Relaxed point defects in SnAs4Mg4 (Pnma)

Each is one defect in a periodic cell, named by the atoms that it adds and removes. Nearby atoms may have rearranged, and its site needn't be the most stable one. Unless it was free, the lattice is the bulk crystal's, which may come from another functional.

One Sn vacancy (As32Mg32Sn7), relaxed in r2SCAN+rVV10:
71
Lattice="0 8.384 -6.8119 0 16.768 0 15.2373 0 0" pbc="T T T"
Mg 15.234 16.638 -6.807
Mg 15.191 12.339 -6.704
Mg 15.22 21.109 -6.722
Mg 0.196 8.857 -6.315
Mg 8.925 14.714 -6.043
Sn 9.097 18.894 -5.952
Mg 8.8 23.089 -6.005
Sn 9.08 10.508 -5.889
Mg 12.445 8.462 -5.719
Mg 12.38 12.644 -5.699
Mg 12.504 16.723 -5.6
Mg 12.501 21.136 -5.623
As 2.458 20.802 -5.503
As 14.169 18.887 -5.356
As 13.817 10.58 -5.258
As 2.399 12.079 -5.297
As 2.399 16.521 -5.183
As 6.17 6.474 -5.113
As 14.197 6.451 -5.112
As 14.049 14.631 -5.143
As 6.365 14.693 -5.102
As 6.605 18.937 -4.957
As 9.999 8.312 -4.875
As 6.581 10.548 -4.944
As 10.029 16.745 -4.876
As 10.015 21.069 -4.89
As 9.975 12.693 -4.84
Mg 4.951 16.844 -4.735
Mg 4.906 21.017 -4.652
Mg 4.857 12.594 -4.619
Mg 4.75 8.686 -4.454
As 2.239 9.729 -4.504
Sn 1.355 18.771 -4.326
Mg 1.288 14.241 -4.22
Mg 1.323 5.872 -4.074
Mg 7.605 8.376 -3.435
Mg 7.612 12.65 -3.405
Mg 7.617 16.795 -3.378
Mg 7.638 4.155 -3.319
Mg 14.097 10.477 -2.729
Mg 13.908 18.833 -2.646
Sn 13.851 6.327 -2.487
Sn 13.86 14.675 -2.505
Mg 10.394 4.165 -2.23
Mg 10.406 8.421 -2.23
As 1.429 10.139 -2.166
Mg 10.413 12.579 -2.191
Mg 2.611 16.565 -2.217
Mg 10.367 16.772 -2.205
As 5.208 4.175 -1.974
As 5.166 16.904 -1.991
As 8.728 6.289 -1.883
As 5.214 12.577 -1.949
As 5.247 8.452 -1.838
As 8.656 14.692 -1.834
As 8.849 2.103 -1.692
As 8.877 10.497 -1.74
As 1.239 18.736 -1.69
As 12.865 4.162 -1.536
As 1.158 6.108 -1.491
As 12.886 8.483 -1.459
Mg 2.692 12.312 -1.483
As 12.916 12.501 -1.454
As 1.142 14.541 -1.55
As 12.837 16.794 -1.518
Mg 2.799 3.958 -1.093
Mg 2.808 8.215 -1.1
Sn 6.239 6.283 -0.896
Sn 6.109 14.763 -0.917
Mg 6.287 2.133 -0.767
Mg 6.348 10.555 -0.794
